Relaxed structures: P4/mmm NbIr(101) on Fm-3m Al(111)

2 cells of NbIr(101) on 4 of Al(111), with [11-1] along [10-1]; the film is strained by +1.6% and −1.4% in the plane and −0.1% along its normal. The learned potential PET-MAD placed the film on the substrate, for up to three pairs of terminations. DFT then relaxed up to 6 Å on each side of the interface, with the rest of the substrate held and the rest of the film rigid, and the same atoms of each slab alone.

The interface (24 Al, 12 Ir and 12 Nb atoms), relaxed in r2SCAN+rVV10:
48
Lattice="5.6254 0 0 -2.8127 4.8717 0 0 0 38.4" pbc="T T F"
Al 1.405 0.803 6.65
Al 4.217 0.803 6.65
Al -0.002 3.239 6.65
Al 2.811 3.239 6.65
Al 0.002 1.62 8.968
Al 2.814 1.62 8.968
Al -1.405 4.056 8.968
Al 1.408 4.056 8.968
Al 0 0 11.265
Al 2.813 0 11.265
Al -1.406 2.436 11.265
Al 1.406 2.436 11.265
Al 1.406 0.812 13.561
Al 4.219 0.812 13.561
Al 0 3.248 13.561
Al 2.813 3.248 13.561
Al -0.005 1.627 15.845
Al 1.402 4.063 15.845
Al 2.798 1.633 15.863
Al -1.421 4.069 15.863
Al 2.804 0.006 18.141
Al 4.21 2.442 18.142
Al 5.617 0.005 18.192
Al 1.398 2.441 18.192
Ir 1.398 0.817 20.197
Ir 2.805 3.253 20.197
Nb 4.233 0.804 20.456
Nb 0.014 3.24 20.456
Ir -0.066 1.663 22.624
Nb 2.708 1.686 22.6
Nb -1.511 4.121 22.6
Ir 1.34 4.098 22.624
Ir 2.736 0.045 24.904
Nb 5.549 0.043 24.904
Nb 1.33 2.479 24.904
Ir 4.143 2.481 24.904
Ir 1.244 0.906 27.196
Nb 4.057 0.904 27.196
Nb -0.162 3.34 27.196
Ir 2.651 3.342 27.196
Nb 2.522 1.79 29.473
Nb -1.697 4.226 29.473
Ir -0.249 1.771 29.561
Ir 1.157 4.206 29.561
Ir 1.58 0.698 31.724
Ir 2.986 3.134 31.724
Nb 4.406 0.713 31.803
Nb 0.187 3.149 31.803

The strained slab of P4/mmm NbIr(101) alone (12 Ir and 12 Nb atoms), relaxed in r2SCAN+rVV10:
24
Lattice="5.6254 0 0 -2.8127 4.8717 0 0 0 25.6" pbc="T T F"
Nb 5.069 0.324 7.014
Nb 0.85 2.76 7.015
Ir 2.286 0.312 7.184
Ir 3.692 2.748 7.184
Ir -0.105 1.689 9.274
Ir 1.302 4.124 9.274
Nb 2.727 1.678 9.411
Nb -1.492 4.114 9.411
Ir 2.641 0.104 11.654
Nb 5.453 0.102 11.654
Nb 1.234 2.538 11.654
Ir 4.047 2.54 11.654
Ir 1.149 0.966 13.946
Nb 3.961 0.964 13.946
Nb -0.258 3.4 13.946
Ir 2.555 3.401 13.946
Nb 2.426 1.85 16.222
Nb -1.793 4.285 16.222
Ir -0.344 1.83 16.311
Ir 1.062 4.266 16.311
Ir 1.485 0.757 18.473
Ir 2.891 3.193 18.473
Nb 4.311 0.773 18.553
Nb 0.091 3.209 18.553
